Relaxed surfaces of ZrAgZn (P63/mmc)

Miller indices refer to the conventional cell with roughly a = 4.7 Å, c = 5.7 Å. A slab's termination, or an adsorbate's site, needn't be the most stable one. Unless it was free, the lattice is the bulk crystal's, which may come from another functional.

A (11-20) slab with H added as an adsorbate (Ag16HZn16Zr16), relaxed in RPBE with the first 24 atoms held:
49
Lattice="5.8107 8.152 0 -5.8107 8.152 0 0 0 22.0598" pbc="T T F"
Zn 1.453 2.583 6.138
Ag -1.453 2.747 6.07
Ag 1.453 5.405 6.07
Zn -1.453 5.569 6.138
Zn 1.453 10.735 6.138
Ag -1.453 10.899 6.07
Ag 1.453 13.557 6.07
Zn -1.453 13.721 6.138
Zr 0 0 6.431
Zr -2.905 8.152 6.431
Zr 0 8.152 6.431
Zr 2.905 8.152 6.431
Zr -2.905 4.076 8.441
Zr 0 4.076 8.441
Zr 2.905 4.076 8.441
Zr 0 12.228 8.441
Zn -4.358 6.78 8.6
Zn 1.453 6.78 8.6
Zn -1.453 9.524 8.6
Zn 4.358 9.524 8.6
Ag -1.453 6.808 8.714
Ag 4.358 6.808 8.714
Ag -4.358 9.496 8.714
Ag 1.453 9.496 8.714
Ag -1.453 2.743 10.849
Ag 1.462 5.413 10.853
Ag -1.453 10.872 10.856
Ag 1.443 13.565 10.853
Zn 1.473 2.704 10.962
Zn -1.453 5.462 10.963
Zn 1.432 10.856 10.962
Zn -1.453 13.59 10.964
Zr 0.002 0.01 11.098
Zr -2.906 8.14 11.12
Zr 0.001 8.14 11.12
Zr 2.903 8.162 11.098
Zr -2.875 4.087 13.137
Zr -0.03 4.087 13.137
Zr -2.882 12.227 13.154
Zr -0.023 12.227 13.154
Zn -4.391 6.676 13.388
Zn 1.486 6.676 13.388
Zn 4.358 9.638 13.438
Ag 4.358 6.831 13.482
Ag -1.453 6.869 13.507
Ag -4.37 9.494 13.472
Ag 1.465 9.494 13.472
Zn -1.453 9.646 13.462
H -1.453 5.006 14.395

A (11-20) slab with H added as an adsorbate (Ag16HZn16Zr16), relaxed in RPBE with the first 24 atoms held:
49
Lattice="5.8107 8.152 0 -5.8107 8.152 0 0 0 22.0598" pbc="T T F"
Zn 1.453 2.583 6.138
Ag -1.453 2.747 6.07
Ag 1.453 5.405 6.07
Zn -1.453 5.569 6.138
Zn 1.453 10.735 6.138
Ag -1.453 10.899 6.07
Ag 1.453 13.557 6.07
Zn -1.453 13.721 6.138
Zr 0 0 6.431
Zr -2.905 8.152 6.431
Zr 0 8.152 6.431
Zr 2.905 8.152 6.431
Zr -2.905 4.076 8.441
Zr 0 4.076 8.441
Zr 2.905 4.076 8.441
Zr 0 12.228 8.441
Zn -4.358 6.78 8.6
Zn 1.453 6.78 8.6
Zn -1.453 9.524 8.6
Zn 4.358 9.524 8.6
Ag -1.453 6.808 8.714
Ag 4.358 6.808 8.714
Ag -4.358 9.496 8.714
Ag 1.453 9.496 8.714
Ag 1.472 5.428 10.846
Ag 1.433 13.58 10.846
Ag -1.453 2.726 10.857
Zn -1.453 5.442 10.949
Ag -1.453 10.883 10.853
Zn 1.462 2.71 10.96
Zn 1.443 10.862 10.96
Zn -1.453 13.604 10.968
Zr -2.901 8.139 11.097
Zr -0.004 8.139 11.097
Zr -5.797 8.16 11.129
Zr 2.891 8.16 11.129
Zr -2.909 4.088 13.106
Zr 0.004 4.088 13.106
Zr -2.891 12.234 13.148
Zr -0.014 12.234 13.148
Zn 4.358 9.551 13.346
Zn -4.351 6.654 13.433
Zn 1.446 6.654 13.433
Zn -1.453 9.651 13.442
Ag -1.453 6.841 13.496
Ag 4.358 6.809 13.518
Ag -4.316 9.468 13.467
Ag 1.41 9.468 13.467
H -1.453 3.036 14.261

A (11-20) slab with CO added as an adsorbate (Ag16COZn16Zr16), relaxed in RPBE with the first 24 atoms held:
50
Lattice="5.8107 8.152 0 -5.8107 8.152 0 0 0 22.0598" pbc="T T F"
Zn 1.453 2.583 6.138
Ag -1.453 2.747 6.07
Ag 1.453 5.405 6.07
Zn -1.453 5.569 6.138
Zn 1.453 10.735 6.138
Ag -1.453 10.899 6.07
Ag 1.453 13.557 6.07
Zn -1.453 13.721 6.138
Zr 0 0 6.431
Zr -2.905 8.152 6.431
Zr 0 8.152 6.431
Zr 2.905 8.152 6.431
Zr -2.905 4.076 8.441
Zr 0 4.076 8.441
Zr 2.905 4.076 8.441
Zr 0 12.228 8.441
Zn -4.358 6.78 8.6
Zn 1.453 6.78 8.6
Zn -1.453 9.524 8.6
Zn 4.358 9.524 8.6
Ag -1.453 6.808 8.714
Ag 4.358 6.808 8.714
Ag -4.358 9.496 8.714
Ag 1.453 9.496 8.714
Ag -1.513 2.731 10.839
Zn -1.499 5.447 10.949
Ag 1.507 5.398 10.853
Ag -1.425 10.893 10.857
Ag 1.446 13.578 10.853
Zn 1.493 2.706 10.969
Zn 1.443 10.852 10.967
Zn -1.409 13.592 10.967
Zr 0 0.027 11.061
Zr -0.018 8.13 11.063
Zr -2.906 8.159 11.14
Zr 2.912 8.131 11.165
Zr -0.003 4.103 13.084
Zr 0.061 12.215 13.159
Zr 2.844 12.219 13.187
Zn 1.373 6.722 13.323
Zr -2.834 12.231 13.275
Ag -4.388 9.424 13.443
Zn -1.411 9.626 13.376
Zn 4.35 9.656 13.407
Zn -4.366 6.648 13.451
Ag -1.495 6.827 13.478
Ag 4.415 6.848 13.454
Ag 1.447 9.477 13.504
C 1.265 4.235 14.803
O 2.315 4.217 15.47
